Relaxed surfaces of Y4AsTe3 (Cmmm)

Miller indices refer to the conventional cell with roughly a = 8.6 Å, b = 12.0 Å, c = 4.2 Å. A slab's termination, or an adsorbate's site, needn't be the most stable one. Unless it was free, the lattice is the bulk crystal's, which may come from another functional.

A (201) slab (4 As, 12 Te and 16 Y atoms), relaxed in r2SCAN+rVV10:
32
Lattice="8.5857 0 0 -0.0146 8.5857 0 0 0 24.7433" pbc="T T F"
Te 5.355 1.061 7.468
Te 1.051 5.357 7.468
Te 1.06 1.062 7.715
As 5.371 5.38 7.699
Y 7.346 3.351 8.048
Y 3.338 7.352 8.048
Y 7.359 7.372 8.028
Y 3.341 3.347 8.131
Y 5.264 1.261 10.602
Y 5.24 5.249 10.616
Y 1.252 5.266 10.602
Y 1.223 1.225 10.943
As 3.226 3.232 10.931
Te 7.546 3.266 11.023
Te 7.529 7.541 10.977
Te 3.253 7.551 11.023
Te 5.417 1.119 13.72
Te 1.109 5.419 13.72
As 1.151 1.153 13.813
Y 3.155 3.16 13.8
Te 5.42 5.429 13.766
Y 7.699 3.124 14.141
Y 3.11 7.704 14.141
Y 7.708 7.721 14.127
Y 1.036 1.038 16.612
Y 5.617 1.034 16.696
Y 1.024 5.619 16.696
Y 5.589 5.599 16.715
Te 3.318 3.323 17.028
As 7.577 7.59 17.045
Te 7.608 3.324 17.275
Te 3.311 7.613 17.275

A (010) slab (3 As, 9 Te and 12 Y atoms), relaxed in r2SCAN+rVV10 with the first 8 atoms held:
24
Lattice="4.243 0 0 0 8.6697 0 0 0 30.7068" pbc="T T F"
Y 2.122 4.335 13.726
Te 0 2.167 13.943
Te 0 6.502 13.943
Y 2.122 0 14.159
As 2.122 0 16.981
Y 0 1.92 16.981
Te 2.122 4.335 16.981
Y 0 6.75 16.981
Te 0 2.156 7.595
Te 0 6.514 7.595
Y 2.122 0 8.161
Y 2.122 4.335 8.224
Y 0 2.407 10.787
Y 0 6.263 10.787
As 2.122 4.335 10.965
Te 2.122 0 11.079
Y 2.122 0 19.879
Te 0 2.168 19.97
Te 0 6.501 19.97
Y 2.122 4.335 20.206
Y 0 2.411 22.908
Y 0 6.259 22.908
Te 2.122 0 23.163
As 2.122 4.335 23.156

A (150) slab (10 As, 30 Te and 40 Y atoms), relaxed in r2SCAN+rVV10:
80
Lattice="8.486 0 0 0 22.5099 0 0 0 27.0012" pbc="T T F"
Te 4.245 11.106 7.554
Te 6.364 22.112 7.606
Te 0 6.999 8.51
Y 4.421 19.967 8.481
Y 8.303 19.968 8.482
Y 2.137 9.245 8.632
Y 6.353 9.244 8.63
As 2.123 18.224 8.638
Te 4.246 7.02 8.675
As 6.359 18.037 8.762
Y 0.048 16.397 9.521
Y 4.194 16.386 9.544
Te 0.022 2.893 9.739
Te 4.224 2.928 9.747
Y 2.092 5.109 9.719
Y 6.397 5.099 9.709
Te 2.098 14.093 9.911
Te 6.387 14.118 9.925
Y 4.249 11.849 10.523
Y 6.359 0.88 10.596
Y 8.481 11.813 10.606
Y 2.126 1.033 10.973
Te 0.035 21.292 11.169
Te 4.207 21.298 11.163
As 2.145 10.019 11.279
As 6.34 10.014 11.282
Y 2.13 19.066 11.424
Y 8.483 8.104 11.546
Y 6.356 19.09 11.506
Y 4.245 8.085 11.64
Te 0 17.104 12.389
Te 4.242 17.106 12.434
Te 2.114 5.858 12.525
Te 6.373 5.859 12.541
Y 0.001 3.471 12.906
Y 4.244 3.475 12.904
Y 2.111 15.024 12.995
Y 6.374 15.022 13
As 6.365 1.606 13.35
Te 4.242 12.908 13.503
Te 8.485 12.882 13.498
As 2.122 1.675 13.651
Y 2.131 10.768 14.001
Y 6.354 10.766 14.007
Y 0.001 22.315 14.097
Y 4.244 22.319 14.095
Te 2.13 19.931 14.461
Te 6.357 19.932 14.476
Te -0.001 8.685 14.567
Te 4.243 8.686 14.612
Y 0.002 17.706 15.361
Y 2.113 6.7 15.495
Y 4.24 17.687 15.455
Y 6.373 6.724 15.577
As 2.097 15.777 15.719
As 6.388 15.772 15.722
Te 4.278 4.498 15.832
Te 8.45 4.493 15.839
Y 6.369 2.248 16.028
Y 2.116 2.401 16.406
Y 4.238 13.977 16.395
Y 0.006 13.941 16.479
Te 2.144 11.672 17.076
Te 6.342 11.697 17.09
Te 4.265 0.388 17.263
Te 8.467 0.352 17.254
Y 2.154 20.692 17.292
Y 6.335 20.682 17.283
Y 4.291 9.393 17.481
Y 8.437 9.405 17.458
As 2.116 7.753 18.239
Te 0.003 18.77 18.326
As 6.366 7.566 18.363
Y 2.11 16.546 18.371
Y 6.38 16.545 18.369
Y 0.178 5.823 18.52
Y 4.06 5.822 18.519
Te 4.243 18.791 18.491
Te 2.121 3.679 19.395
Te 0.002 14.684 19.447

A (311) slab (10 As, 30 Te and 40 Y atoms), relaxed in r2SCAN+rVV10:
80
Lattice="8.5857 0 0 -4.1646 22.216 0 0 0 27.0184" pbc="T T F"
Te 1.191 20.639 7.583
Te -3.095 20.547 7.733
Y 3.238 18.659 8.418
Te 7.52 5.602 8.514
Te 5.479 16.469 8.527
Y 5.026 7.509 8.609
Y -0.858 18.675 8.554
Y 1.405 7.526 8.712
As 1.218 16.578 8.827
As 3.256 5.435 8.888
Y 3.208 14.682 9.531
Y 1.138 3.696 9.614
Y 5.354 3.66 9.584
Te 1.159 12.418 9.618
Y -0.835 14.73 9.581
Te 3.233 1.457 9.757
Te 7.538 1.451 9.945
Te 5.47 12.451 9.857
Y 3.162 10.235 10.498
Y 1.101 21.485 10.493
Y -2.963 21.515 10.655
Y -0.869 10.441 10.836
As -0.914 19.553 11.21
As 1.134 8.455 11.318
Te 3.363 19.504 11.265
Te 5.471 8.431 11.384
Y -0.83 6.435 11.557
Y -2.901 17.49 11.557
Y 1.057 17.491 11.569
Y 3.134 6.443 11.652
Te 5.443 4.306 12.448
Te 3.365 15.38 12.365
Te 1.144 4.296 12.5
Te -0.922 15.378 12.459
Y 1.079 13.119 12.741
Y 3.144 2.036 12.847
Y 5.622 13.205 13.001
Y 7.713 2.103 13.07
As 1.14 0.143 13.509
Te 5.433 0.143 13.509
As -0.942 11.251 13.509
Te 3.351 11.251 13.509
Y -1.011 20.398 13.948
Y 1.079 9.297 14.018
Y 3.558 20.466 14.171
Y 5.622 9.383 14.278
Te -3.028 18.205 14.519
Te -0.962 7.123 14.559
Te 1.258 18.195 14.57
Te 3.337 7.121 14.653
Y 5.644 5.01 15.449
Y 3.567 16.059 15.367
Y 1.017 5.012 15.462
Y -1.054 16.067 15.461
Te 1.23 14.071 15.635
As 5.567 14.047 15.701
As 7.615 2.949 15.809
Te 3.339 2.998 15.754
Y -1.015 12.061 16.182
Y 1.079 0.986 16.364
Y 5.601 1.016 16.526
Y 3.539 12.267 16.52
Te -0.836 21.051 17.074
Te 1.231 10.051 17.162
Te 3.468 21.044 17.261
Y -1.049 7.771 17.437
Te 5.542 10.084 17.4
Y -3.022 18.806 17.405
Y 1.347 18.841 17.434
Y 3.493 7.819 17.487
As 3.446 17.067 18.13
As 5.483 5.924 18.191
Y 5.297 14.976 18.307
Y 1.676 14.993 18.409
Y 7.56 3.826 18.465
Te 1.222 6.033 18.491
Te -0.818 16.9 18.504
Y 3.464 3.842 18.6
Te 1.211 1.954 19.286
Te 5.51 1.863 19.435

A (311) slab (5 As, 15 Te and 20 Y atoms), relaxed in r2SCAN+rVV10 with the first 14 atoms held:
40
Lattice="8.5857 0 0 -2.0823 11.108 0 0 0 26.3908" pbc="T T F"
As 1.155 8.402 11.166
Te 5.448 8.402 11.166
Y 3.172 6.411 11.551
Y -0.842 6.485 11.71
Te 1.148 4.273 12.337
Te 5.44 4.273 12.337
Y 3.137 2.061 12.965
Y 7.708 2.134 13.124
As 1.14 0.143 13.509
Te 5.433 0.143 13.509
Y 1.076 9.259 13.894
Y 5.647 9.333 14.053
Te -0.949 7.121 14.681
Te 3.343 7.121 14.681
Te 3.256 9.573 7.548
Te -1.021 9.479 7.707
Y 5.304 7.581 8.337
Y 1.215 7.6 8.507
Te 7.554 5.436 8.586
As 3.288 5.488 8.807
Y 1.223 3.628 9.494
Y 5.307 3.602 9.51
Te 3.246 1.41 9.809
Te 7.547 1.445 9.966
Y 3.182 10.336 10.489
Y -0.882 10.393 10.666
Y 1.053 4.94 15.387
Y 5.621 4.942 15.386
Te 3.304 2.964 15.797
As 7.655 2.966 15.787
Y 1.051 0.932 16.21
Y 5.636 1.139 16.533
Te 1.249 10.017 17.121
Te 5.535 9.983 17.253
Y -0.941 7.751 17.509
Y 3.437 7.763 17.514
As 5.546 5.972 18.169
Y 7.384 3.86 18.387
Y 3.782 3.905 18.531
Te 1.26 5.79 18.486

A (110) slab (4 As, 12 Te and 16 Y atoms), relaxed in r2SCAN+rVV10:
32
Lattice="7.464 0 0 0 8.486 0 0 0 29.4155" pbc="T T F"
Te 3.743 4.35 7.592
Te 7.406 1.986 7.763
Y 2.572 2.133 9.359
Y 2.841 6.417 9.519
Y 5.96 0.129 9.627
Y 6.007 4.065 9.556
Te 1.25 4.281 11.087
Te 1.179 8.474 11.112
As 4.873 2.135 11.245
As 5.024 6.334 11.197
Y 7.308 2.135 12.824
Y 3.806 4.264 12.793
Y 7.306 6.361 12.844
Y 3.78 8.458 12.767
Te 6.147 0.004 14.689
Te 2.428 2.12 14.694
Te 6.174 4.247 14.726
Te 2.43 6.363 14.722
Y 1.051 0.021 16.623
Y 5.016 2.118 16.571
Y 1.077 4.215 16.649
Y 5.013 6.378 16.591
As 7.297 2.091 18.219
As 7.448 6.378 18.17
Te 3.608 0.038 18.328
Te 3.679 4.231 18.304
Y 6.362 4.372 19.788
Y 2.016 2.174 19.896
Y 6.315 8.308 19.859
Y 2.286 6.376 20.056
Te 4.916 6.229 21.653
Te 1.115 0.107 21.824
